Computed properties of Ca2SbCl (P3m1)

The formula and the starting structure were drawn at random, so another structure may well be more stable.

We optimised the atoms and lattice with plane-wave PBEsol in VASP, keeping the symmetry. We then ran the hybrid HSE06@PBE (GPAW) on the result. For comparison we relaxed it with the machine-learned potential PET-OMAD-S.

Computing times, on virtual CPUs of a shared server
Method | k-points | One run
PBEsol (VASP) | 8×8×4 | not given
HSE06@PBE (GPAW) | 4×4×3 | 77 s on 2 CPUs
PET-OMAD-S | n/a | under 1 s on 1 CPU
One run is the wall time to compute the 4-atom cell from scratch, at fixed geometry with those k-points, plus any analysis of its bands, orbitals and charges, which differs between methods.

The crystal is trigonal (P3m1). Its primitive cell in fractional coordinates:
a, b, c = 4.578, 4.578, 7.298 Å; α, β, γ = 90°, 90°, 120°
Cl 0 0 0.0211
Ca 0 0 0.6488
Ca 0.6667 0.3333 0.226
Sb 0.3333 0.6667 0.4528

At 0 K, PBEsol finds no imaginary vibration at the zone centre.

Property | Method and value
Band gap (eV) | PBEsol gives 1.33, HSE06@PBE gives 1.89
Formation energy (eV/atom) | PBEsol gives −1.479, PET-OMAD-S gives −1.499
Volume per atom (Å³) | PBEsol gives 33.11, PET-OMAD-S gives 32.80
Mean static permittivity | PBEsol gives 11.0
Bulk modulus (GPa) | PBEsol gives 30, PET-OMAD-S gives 30
Harmonic-mean electron mass (m_e) | PBEsol gives 0.339
Long-wavelength refractive index | PBEsol gives 2.38
Shear modulus (GPa) | PBEsol gives 9, PET-OMAD-S gives 8
Debye temperature from elasticity (K) | PBEsol gives 185, PET-OMAD-S gives 176
Highest TO phonon at Γ (cm⁻¹) | PBEsol gives 238, PET-OMAD-S gives 238

In PBEsol the gap is nearly direct; the valence edge is mainly Sb p and Ca d; the conduction edge is mainly Cl s, Sb s and Ca s. GLLB-SC in the program GPAW has no result, as it didn't converge within the allowed steps.